Relaxed structures: amorphous Ge5S48Te47

A learned potential made each cell by melting and quenching, and DFT then relaxed it at 0 K.

A cell of the glass, with its volume free (Ge5S48Te47), relaxed in r2SCAN+rVV10:
100
Lattice="14.5709 0 0 0 14.5709 0 0 0 14.5709" pbc="T T T"
S 5.825 11.268 0.071
Te 14.286 4.193 0.295
Ge 4.866 9.247 0.314
S 11.129 11.771 0.624
Te 14.396 1.42 0.893
S 2.705 9.509 0.941
Te 10.267 0.147 1.003
Te 4.773 4.594 0.977
Te 8.917 2.627 1.126
S 2.988 2.971 1.248
Te 9.268 10.573 1.493
S 5.875 7.984 1.827
Te 6.402 1.624 2.106
Te 12.934 7.347 2.169
S 6.869 13.848 2.235
S 7.439 4.979 2.347
Te 2.862 12.853 2.261
S 0.462 12.908 2.365
S 3.146 10.502 2.689
Te 12.368 0.794 2.822
Te 11.167 3.92 2.829
Te 3.853 6.676 2.772
Te 9.315 6.143 3.107
Te 14.106 9.418 3.37
S 10.169 9.761 3.615
Te 1.409 4.882 3.653
S 12.646 5.595 3.987
Te 12.084 11.358 4.001
Te 8.628 13.888 3.968
S 14.506 12.726 4.347
S 2.62 3.029 4.711
Te 1.03 1.21 4.759
Te 5.26 5.176 5.005
S 1.369 6.709 5.203
Te 7.866 2.419 5.445
S 8.984 5.513 5.439
S 7.432 8.515 5.637
S 7.213 0.089 5.763
Te 11.268 0.084 5.989
Te 11.185 6.202 6.4
S 5.254 11.53 6.388
S 3.68 10.214 6.546
S 6.145 3.282 6.748
S 4.502 6.509 6.856
Te 14.06 2.112 6.98
Ge 7.048 10.276 6.971
Te 10.288 2.35 7.067
Te 14.36 6.441 7.149
Te 10.907 11.092 7.085
S 8.545 11.868 7.239
Te 14.046 10.608 7.31
Ge 6.496 7.413 7.357
Te 1.33 3.948 7.876
Te 14.206 13.339 7.934
S 3.173 1.969 8.136
S 7.71 5.761 8.271
S 2.122 13.444 8.261
S 3.065 10.265 8.511
S 6.532 9.106 8.808
Te 9.735 6.918 8.873
S 8.327 0.104 9.384
S 2.536 0.488 9.407
S 3.543 8.492 9.438
S 10.918 10.65 9.571
S 12.222 2.752 9.712
Te 13.058 9.512 9.705
Te 5.967 0.163 9.777
S 13.098 6.329 9.82
Te 1.319 7.477 9.907
Te 3.69 3.901 10.191
Te 9.851 4.293 10.548
Te 6.252 2.831 10.591
Te 13.738 4.217 10.716
S 11.263 14.072 11.011
S 7.485 11.052 11.174
Te 0.638 11.667 11.276
Ge 9.273 0.359 11.406
S 14.382 0.772 11.444
S 4.143 12.003 11.499
S 7.821 5.527 11.573
S 4.3 5.619 11.954
S 9.208 2.425 12.207
S 1.117 14.021 12.209
S 1.677 7.652 12.356
Te 10.241 8.451 12.412
Ge 5.722 10.71 12.456
S 2.599 11.354 12.705
S 5.082 8.594 12.754
S 2.477 5.833 12.866
Te 9.177 11.597 12.873
Te 12.447 0.437 12.984
S 8.261 13.876 13.145
Te 12.195 4.588 13.154
S 4.108 0.815 13.25
Te 12.91 8.501 13.266
Te 13.295 11.264 13.436
Te 6.053 2.162 13.497
Te 2.266 2.412 13.556
S 7.986 5.385 13.588
Te 8.659 7.704 14.526

A cell of the glass, with its volume free (Ge5S48Te47), relaxed in r2SCAN+rVV10:
100
Lattice="14.5829 0 0 0 14.5829 0 0 0 14.5829" pbc="T T T"
S 8.053 13.365 0.017
Te 3.552 7.855 0.134
Ge 13.703 12.251 0.303
S 8.614 1.934 0.53
Te 7.193 8.486 0.466
S 4.922 1.584 0.632
Te 11.422 9.113 0.947
Te 6.337 4.832 1.037
Te 13.983 5.884 1.098
Ge 2.851 2.349 1.172
S 11.719 3.515 1.771
Te 5.835 11.214 1.816
S 2.637 4.501 1.897
Te 14.2 2.137 2.091
S 13.493 12.773 2.38
S 1.834 0.925 2.472
Te 10.096 1.898 2.512
Te 9.726 6.748 2.602
Te 2.139 10.267 2.629
Te 13.536 8.609 2.878
Te 8.145 12.248 2.95
S 3.777 11.931 3.084
Te 4.889 6.836 3.308
Te 1.084 4.46 3.766
S 7.377 0.855 3.852
S 9.652 8.708 3.928
Te 7.215 3.403 4.246
Te 11.455 5.104 4.185
Te 13.26 0.739 4.33
Te 13.099 10.902 4.494
Te 4.531 3.048 4.713
S 6.707 6.265 4.721
Te 7.294 8.998 4.924
Te 1.36 8.908 4.964
Te 2.854 6.447 5.223
S 7.88 11.437 5.195
Te 2.403 13.413 5.614
S 7.632 0.229 5.757
Te 11.094 13.317 5.753
S 4.772 9.863 5.884
S 13.475 2.491 5.971
S 11.073 6.481 6.226
S 4.589 13.851 6.396
Te 9.793 1.082 6.484
Te 1.373 1.937 6.466
S 12.756 9.375 6.518
Te 4.513 1.737 7.172
Te 9.71 4.916 7.372
S 0.2 5.648 7.396
S 1.105 14.346 7.465
Te 8.416 8.922 7.599
S 9.933 12.064 7.55
Ge 4.633 9.997 8.011
Te 7.298 6.487 8.096
Te 13.882 10.778 8.086
S 4.344 4.248 8.311
S 4.484 7.763 8.487
Te 1.059 4.007 8.709
S 2.869 11.257 8.706
S 10.902 12.552 9.267
Te 8.047 2.449 9.374
S 13.72 2.369 9.354
S 6.149 10.95 9.417
Te 11.855 7.588 9.648
S 12.129 10.966 9.734
S 7.845 14.5 9.659
Te 0.96 8.265 9.76
Te 11.162 5.017 9.868
S 4.196 3.416 10.162
Ge 4.334 11.964 10.208
S 4.64 14.21 10.238
S 4.329 7.468 10.503
Te 9.561 8.973 10.619
S 2.451 6.629 10.742
S 0.631 13.039 10.942
S 14.365 1.726 11.116
Te 7.928 6.83 11.135
S 6.533 14.256 11.137
Te 6.412 3.442 11.283
S 0.312 9.521 11.726
S 13.342 13.057 11.815
S 13.373 5.041 11.954
S 10.804 2.535 12.129
Ge 1.51 11.386 12.219
S 3.756 11.281 12.256
Te 3.012 1.085 12.384
Te 12.992 2.929 12.931
Te 7.113 10.366 13.059
Te 9.572 0.518 13.378
Te 4.509 5.417 13.621
S 8.732 7.077 13.579
S 13.394 14.102 13.577
S 8.962 11.769 13.682
S 1.695 2.564 13.84
Te 12.253 6.86 13.751
S 12.466 10.675 13.889
Te 0.96 7.589 14.024
Te 8.729 4.58 14.196
S 4.146 14.551 14.199
S 1.318 11.833 14.405

A cell of the glass, with its volume free (Ge5S48Te47), relaxed in r2SCAN+rVV10:
100
Lattice="14.5606 0 0 0 14.5606 0 0 0 14.5606" pbc="T T T"
Ge 11.33 10.355 0.254
Te 6.29 5.764 0.494
S 14.107 5.784 0.721
S 0.69 0.082 0.849
Ge 2.539 11.724 0.849
S 2.878 4.821 0.892
S 9.995 11.873 1.125
Te 0.734 8.246 1.374
S 11.35 8.466 1.42
Ge 2.733 0.628 1.629
S 4.67 4.417 1.731
Te 9.906 5.191 1.81
Te 7.647 10.708 1.751
S 3.809 13.203 1.999
Te 11.532 3.084 2.205
S 5.18 10.143 2.176
S 1.74 10.359 2.43
Te 8.54 1.705 2.512
Te 4.846 7.807 2.475
Te 13.761 11.772 2.72
Te 11.487 13.558 2.84
Te 13.92 4.912 2.889
Te 8.573 8.238 2.91
S 2.375 1.895 3.325
Te 12.716 8.928 3.592
Te 7.105 14.051 3.633
S 12.319 6.349 3.997
Te 13.115 1 4.19
S 6.599 7.809 4.212
Te 0.926 14.143 4.535
S 8.723 4.959 4.814
S 1.361 7.569 4.937
S 3.19 4.741 4.979
Te 10.42 11.397 5.039
Te 8.368 2.619 5.136
S 14.332 12.033 5.118
S 3.6 10.437 5.239
Te 5.774 11.587 5.466
S 5.013 4.012 5.557
Te 8.691 13.425 5.808
S 4.121 0.443 5.857
Ge 2.794 6.532 6.255
Te 9.122 9.143 6.272
S 13.134 9.248 6.293
Te 14.05 7.141 6.633
Te 10.319 5.726 6.728
S 4.622 7.727 6.78
S 11.428 3.412 6.88
S 1.11 0.142 6.997
Ge 4.428 2.361 6.982
S 3.568 9.492 7.031
Te 4.869 13.272 7.428
S 13.321 3.853 7.47
S 13.814 0.345 7.699
S 2.543 2.878 8.067
S 1.657 6.292 8.155
S 8.652 5.394 8.269
S 6.18 2.136 8.413
Te 13.158 12.5 8.443
Te 10.731 13.909 8.705
Te 9.037 9.647 9.041
S 1.816 11.154 9.05
Te 12.342 6.859 9.13
S 6.62 9.436 9.333
S 13.175 4.547 9.383
S 12.271 10.033 9.413
Te 3.379 4.806 9.535
Te 6.389 7.005 9.696
Te 2.916 0.77 10.105
Te 2.755 9.31 10.3
Te 5.112 2.538 10.553
Te 0.896 12.734 10.609
S 0.67 8.073 10.651
Te 5.928 12.471 10.773
Te 9.508 12.704 10.808
Te 13.53 1.555 11.224
Te 7.943 4.1 11.224
S 4.582 6.783 11.178
Te 8.943 6.797 11.338
Te 12.725 10.631 11.708
Te 3.605 13.327 11.983
S 14.361 8.781 12.322
Te 9.219 0.468 12.558
S 12.76 14.174 12.58
S 10.738 9.627 12.705
S 11.318 3.915 12.802
S 6.295 9.047 12.991
Te 13.768 3.37 13.222
Te 7.015 11.485 13.243
S 7.906 7.906 13.373
Te 2.72 3.184 13.538
S 3.035 10.465 13.602
Te 7.629 3.472 13.848
Te 10.964 6.042 13.769
S 11.393 0.225 13.883
S 7.593 14.239 13.975
S 1.181 13.098 14.17
Te 3.005 8.128 14.337
S 4.031 1.478 14.532
S 13.278 11.235 14.495

A cell of the glass, with its volume free (Ge5S48Te47), relaxed in r2SCAN+rVV10:
100
Lattice="14.4968 0 0 0 14.4968 0 0 0 14.4968" pbc="T T T"
S 2.801 7.33 0.52
S 12.18 13.237 0.506
S 10.615 9.657 0.745
S 1.105 2.515 0.795
S 10.409 3.99 0.84
S 13.895 7.459 0.877
S 10.169 7.654 0.996
S 6.96 9.655 0.954
S 1.088 6.364 1.2
Ge 7.9 7.665 1.242
Te 7.854 13.137 1.21
Te 13.272 3.535 1.261
Te 3.039 3.65 1.563
Te 3.967 14.222 1.587
S 12.173 10.012 2.018
Te 4.298 7.291 2.451
Te 7.587 2.708 2.67
Te 5.208 9.87 2.799
S 0.209 13.822 2.764
Te 2.266 12.468 2.865
Te 9.523 0.85 3.114
S 7.358 6.569 3.095
S 12.823 1.97 3.222
Te 3.511 1.909 3.681
S 8.968 10.446 3.752
S 6.336 12.717 3.841
S 0.071 10.541 3.885
Te 9.691 6.196 4.044
Ge 11.206 10.564 3.976
S 11.104 2.565 4.109
Ge 13.84 12.534 4.394
Te 0.391 4.288 4.484
S 11.59 12.704 4.524
Te 13.786 8.076 4.887
S 3.276 10.229 4.945
S 1.966 6.064 5.013
Te 6.14 2.677 5.087
Te 8.16 12.186 5.272
Te 12.599 5.495 5.566
S 11.797 9.179 5.665
Te 4.781 13.846 5.868
S 8.449 3.077 6.247
S 4.044 11.363 6.369
S 0.099 13.292 6.377
Te 8.722 5.47 6.455
Te 13.04 0.641 6.612
Te 6.3 9.767 6.573
Te 2.156 2.112 6.943
S 8.564 8.895 7.165
Te 2.027 6.25 7.456
S 9.724 10.511 7.47
Te 0.499 9.006 7.797
S 3.634 0.422 7.865
S 11.271 3.248 8.328
S 11.58 14.052 8.293
Te 4.166 4.336 8.396
S 11.123 7.52 8.642
Te 7.82 13.538 8.722
Te 0.221 2.366 8.908
Te 13.073 10.881 8.868
S 5.975 10.049 8.97
Te 8.899 2.882 9.232
Te 13.109 6.349 9.162
S 5.449 6.206 9.325
Te 5.402 12.33 9.476
S 2.342 12.012 9.679
Te 9.29 11.453 9.777
Te 0.148 13.372 9.777
Te 5.819 2.29 9.859
S 12.065 4.246 9.912
Te 2.331 9.616 9.972
S 12.255 14.462 10.142
S 8.314 6.855 10.551
S 2.087 6.888 10.786
Te 10.351 8.337 10.867
S 12.634 9.972 10.956
Te 1.68 2.941 11.181
Ge 4.229 6.562 11.16
Te 9.725 2.332 11.833
Te 3.929 14.459 12.014
S 5.169 8.405 12.086
Te 1.09 0.305 12.171
Te 6.385 3.757 12.167
S 6.799 14.41 12.189
Ge 7.293 7.723 12.326
Te 7.46 11.927 12.372
S 4.239 4.791 12.572
Te 1.341 9.535 12.628
Te 13.36 4.94 12.813
S 8.608 9.44 12.836
Te 10.411 4.777 13.158
S 13.394 7.281 13.36
S 12.708 12.106 13.4
Te 0.798 11.947 13.757
Te 3.991 12.345 13.82
S 9.284 12.615 13.785
S 12.994 1.813 13.881
S 7.302 6.273 14.057
S 11.482 0.545 14.238
Te 6.932 1.006 14.443

A cell of the glass, with its volume free (Ge5S48Te47), relaxed in r2SCAN+rVV10:
100
Lattice="14.5553 0 0 0 14.5553 0 0 0 14.5553" pbc="T T T"
Te 12.783 1.683 0.038
S 8.066 1.938 0.012
S 2.056 6.472 0.299
S 6.418 2.974 0.565
Te 12.695 5.527 0.644
Te 10.603 9.005 0.642
S 6.623 7.427 0.794
Te 2.052 10.905 0.866
S 11.144 0.015 1.128
Te 7.244 10.076 1.192
S 9.531 6.836 1.611
Te 7.728 12.946 1.713
S 3.619 9.231 1.828
S 13.401 2.756 2.059
Te 0.749 7.083 2.196
S 12.042 9.449 2.323
Te 5.122 13.923 2.332
S 10.264 1.215 2.485
S 11.159 6.149 2.508
S 2.231 0.409 2.634
Te 6.203 2.657 2.98
S 13.98 12.941 3.006
S 2.613 8.403 3.361
Te 1.536 11.942 3.726
Te 5.15 6.537 3.803
S 7.905 9.552 3.935
Te 7.415 4.904 4.002
Te 12.047 1.478 4.173
Te 8.771 11.767 4.202
Te 1.577 1.675 4.409
Te 3.223 4.036 4.433
Te 4.763 11.479 4.419
Te 12.486 11.697 4.428
Te 13.74 5.328 4.48
S 10.274 0.311 5.636
Te 6.863 14.42 5.692
Te 11.498 4.067 5.87
Te 12.898 7.973 5.964
Te 6.374 8.193 5.972
S 0.692 8.518 5.965
S 4.443 9.646 6.037
S 1.256 13.002 6.048
S 9.697 7.304 6.17
S 4.813 13.17 6.151
S 10.303 11.028 6.328
Te 1.371 4.609 6.46
Te 13.631 12.485 6.862
Te 5.975 2.11 6.994
Ge 9.516 9.239 7.332
Te 13.299 2.213 7.373
S 4.87 6.674 7.372
Te 2.768 1.285 7.708
Te 11.033 0.459 7.946
Te 11.004 6.039 8.023
S 7.433 9.472 8.031
S 12.759 9.564 8.024
Te 1.589 7.92 8.104
Te 8.429 13.102 8.052
S 3.115 3.571 8.263
S 7.156 4.997 8.386
S 0.594 0.841 8.697
S 1.694 10.253 8.766
Te 9.22 3.856 8.884
S 11.075 9.077 9.039
S 4.879 7.441 9.247
Te 7.221 1.262 9.524
Te 0.731 4.676 9.852
Ge 6.684 6.384 10.117
S 3.962 14.075 10.406
S 8.462 7.754 10.524
Te 7.937 11.931 10.482
Te 12.737 5.491 10.737
Ge 1.068 9.962 10.868
Te 0.684 2.208 11.138
S 5.723 2.516 11.055
S 11.038 14.304 11.114
Te 11.856 2.87 11.209
S 13.621 9.325 11.446
Te 3.867 11.901 11.386
Te 12.204 12.204 11.522
S 2.375 8.394 11.774
S 1.479 11.977 11.776
Te 8.596 14.154 12.018
Ge 4.745 0.81 12.12
S 9.755 3.758 12.111
S 5.922 5.666 12.095
S 5.835 9.323 12.444
S 8.932 7.308 12.474
Ge 6.802 7.414 13.204
Te 0.435 7.875 13.234
S 7.264 10.549 13.221
S 6.182 14.108 13.239
S 0.453 3.422 13.372
S 3.271 1.284 13.749
S 11.993 7.405 13.805
S 12.905 12.484 13.824
Te 0.105 14.13 13.966
Te 2.728 3.648 14.162
Te 9.897 3.572 14.53
Te 4.175 12.567 14.487

A cell of the glass, with its volume free (Ge5S48Te47), relaxed in r2SCAN+rVV10:
100
Lattice="14.557 0 0 0 14.557 0 0 0 14.557" pbc="T T T"
Te 14.334 11.223 0.211
S 7.162 3.657 0.279
S 2.319 3.6 0.362
S 13.327 5.219 0.454
Te 12.805 13.858 0.532
Te 5.475 8.341 0.633
Te 5.742 1.572 0.739
Te 0.563 1.754 0.658
Te 1.468 8.164 0.855
S 8.666 13.212 0.875
Te 10.638 9.811 0.964
S 3.916 14.117 1.37
Te 9.305 0.935 1.463
Te 12.56 3.123 1.515
Te 9.967 6.793 1.637
Te 3.675 9.834 2.133
S 1.098 12.12 2.35
S 11.352 0.5 2.631
Te 9.943 4.081 2.721
S 5.839 11.189 2.75
S 14.368 9.145 3.034
S 14.338 13.518 3.017
Ge 4.813 13.119 3.112
S 0.708 0.712 3.33
Te 3.471 3.048 3.373
Te 11.904 10.397 3.446
Te 0.467 5.066 3.512
S 9.475 11.096 3.517
Te 3.121 5.823 3.806
Te 13.295 7.195 4.015
S 9.825 7.498 4.014
S 6.281 14.554 4.079
Te 8.209 9.178 4.44
S 6.053 6.798 4.63
S 3.271 12.919 4.763
Te 2.478 8.618 5.154
Te 9.746 13.841 5.219
Te 11.363 4.728 5.271
S 12.447 2.586 5.394
Te 6.407 4.791 5.806
S 14.474 11.226 5.944
Te 0.274 2.598 6.043
Te 3.439 2.229 6.064
Ge 6.302 13.609 6.096
S 9.336 1.456 6.213
S 4.557 12.163 6.183
S 8.199 12.492 6.536
Te 14.145 13.475 6.651
S 1.079 7.435 6.802
Te 4.764 8.375 6.752
Te 12.655 9.714 6.861
Te 4.005 4.646 7.256
S 12.84 5.708 7.345
Te 9.832 8.604 7.426
S 6.174 0.59 7.742
S 10.637 1.887 7.774
Te 7.683 5.989 8.144
S 3.387 9.756 8.365
Te 11.441 11.578 8.49
Te 0.234 3.945 8.582
S 2.969 13.595 8.733
Ge 1.88 8.192 8.77
S 6.152 11.844 9.065
Te 11.52 5.561 9.326
Te 13.683 12.973 9.305
Ge 5.148 13.85 9.26
S 9.617 1.875 9.546
S 11.074 7.915 9.48
Te 2.532 2.818 9.745
S 14.546 8.716 9.895
Te 6.996 4.039 9.978
S 2.943 6.623 10.008
S 5.889 8.614 10.13
S 8.756 13.268 10.214
S 10.161 0.148 10.539
Te 1.85 0.205 10.521
Te 8.107 8.065 10.842
Ge 5.468 10.703 10.861
S 5.461 0.161 11.235
Te 1.143 5.849 11.44
S 5.633 5.278 11.49
S 3.452 10.821 11.654
S 0.469 8.149 11.803
Te 12.689 1.519 12.086
Te 7.561 13.469 12.389
S 6.942 11.141 12.549
S 12.871 13.727 12.481
S 0.324 2.174 12.661
Te 10.528 5.943 12.818
S 12.8 10.529 12.769
Te 7.257 6.392 12.936
S 12.841 5.104 13.036
S 8.076 3.067 13.071
S 10.013 3.477 13.217
Te 1.381 13.113 13.213
Te 3.829 2.355 13.504
S 9.647 12.763 13.693
S 12.126 8.894 13.783
Te 3.872 12.248 13.754
Te 3.468 6.808 14.058
